Relaxed structures from a DFT study of the reaction C2H3O2* + H* → AcOH at a full inhibitor layer of acetic acid (bound by AcOH + OH* → C2H3O2* + H2O; 5.4 per nm²) on amorphous Al2O3 with 7.2 OH per nm²

They can include metastable forms and reference structures, such as a clean host or a free molecule. Learned potentials proposed many of the starting structures, and made any amorphous part.

A slab (Al36C10H22O65), relaxed in r2SCAN+rVV10 with the first 52 atoms held:
133
Lattice="10.3634 0 0 -0.0736 10.699 0 0 0 30" pbc="T T F"
H 0.559 4.656 6
H 9.607 0.713 6.199
H 5.632 10.403 6.731
O 0.467 5.129 6.829
O 9.748 10.666 6.761
H 9.216 6.821 7.071
O 5.081 10.394 7.52
H 5.85 3.325 7.611
H 1.074 0.032 7.696
O 8.667 6.339 7.703
O 9.895 2.857 7.856
O 7.309 9.059 7.923
O 7.394 1.112 8.008
O 5.21 2.731 8.013
O 2.407 3.369 8.13
Al 9.449 4.684 8.081
Al 1.776 5.05 8.104
O 2.843 6.349 8.106
Al 8.641 10.293 8.097
O 1.708 0.529 8.281
Al 1.059 2.227 8.485
Al 5.694 1.061 8.626
O 7.882 4.029 8.639
O 9.609 8.793 8.656
Al 8.473 2.212 8.85
Al 5.698 9.097 8.78
Al 8.071 7.672 8.858
O 3.776 9.044 9.201
Al 3.864 3.176 9.336
O 0.419 4.942 9.326
O 9.387 0.712 9.424
Al 3.141 7.388 9.432
O 4.031 1.361 9.509
O 6.329 7.542 9.528
Al 2.936 10.63 9.5
O 5.972 10.427 9.972
Al 6.879 4.149 10.114
O 0.801 2.328 10.245
O 5.134 4.168 10.174
Al 10.305 8.272 10.16
O 1.593 7.613 10.329
O 9.011 7.104 10.36
O 7.605 2.534 10.503
O 2.728 4.054 10.619
Al 0.226 0.58 10.739
O 4.096 6.629 10.674
Al 0.954 4.024 10.781
O 1.936 10.629 10.955
O 7.274 5.504 11.122
Al 5.875 6.843 11.183
O 9.971 9.604 11.252
Al 4.009 4.947 11.604
Al 8.889 5.886 11.6
Al 5.993 10.046 11.659
O 10.043 4.539 11.884
Al 8.123 1.934 12.079
Al 1.953 7.316 12.105
O 9.783 1.316 12.218
O 6.481 8.398 12.205
O 7.036 0.599 12.49
O 2.413 5.673 12.583
O 5.242 5.932 12.628
Al 2.615 10.53 12.695
O 4.567 10.569 12.732
O 4.463 3.611 12.877
O 0.361 7.628 12.868
O 2.898 8.622 12.866
Al 10.133 9.287 12.936
O 7.69 3.265 13.15
O 2.381 1.573 13.256
O 8.643 6.045 13.296
O 0.964 10.346 13.577
Al 0.475 1.377 13.709
Al 6.064 3.582 13.732
Al 9.515 4.45 13.769
Al 5.9 0.53 13.874
O 8.8 8.997 14.024
Al 3.592 2.534 14.082
Al 7.023 8.336 14.108
O 0.131 3.03 14.218
Al 2.056 5.397 14.318
Al 4.949 6.132 14.321
Al 9.626 7.094 14.415
Al 3.666 8.327 14.426
O 5.387 2.06 14.501
O 0.374 5.631 14.595
O 5.356 7.832 14.586
O 6.714 10.035 14.811
O 3.266 6.62 14.869
O 2.855 3.923 14.967
O 6.009 4.898 14.973
O 9.473 1.002 15.07
O 3.349 9.89 15.189
O 7.872 7.123 15.306
O 8.664 4.242 15.435
Al 8.379 10.337 15.514
O 3.313 1.311 15.829
Al 9.547 2.697 15.801
Al 7.492 5.472 15.847
O 0.285 7.921 15.751
H 2.677 3.834 15.988
C 3.492 0.123 16.102
C 10.296 8.604 16.749
O 9.309 9.396 16.766
O 0.616 2.766 16.87
O 7.497 0.39 16.981
O 8.373 2.424 17.237
O 2.384 3.966 17.438
O 6.898 5.461 17.535
H 4.907 10.3 17.461
C 3.814 10.392 17.475
C 7.584 1.501 17.569
C 1.269 3.493 17.705
H 3.402 9.417 17.724
H 1.626 7.901 17.843
C 0.711 8.461 18.014
O 8.912 6.185 18.134
H 3.605 0.445 18.207
H 5.795 2.318 18.326
C 7.763 5.863 18.425
H 0.904 9.437 18.457
C 6.661 1.775 18.717
H 0.079 7.889 18.698
H 10.297 4.59 18.901
C 0.638 3.763 19.039
H 6.321 0.851 19.179
H 7.15 2.42 19.444
H 0.072 2.896 19.379
H 1.39 4.058 19.766
C 7.237 5.911 19.833
H 6.5 6.714 19.906
H 6.714 4.984 20.07
H 8.042 6.091 20.54
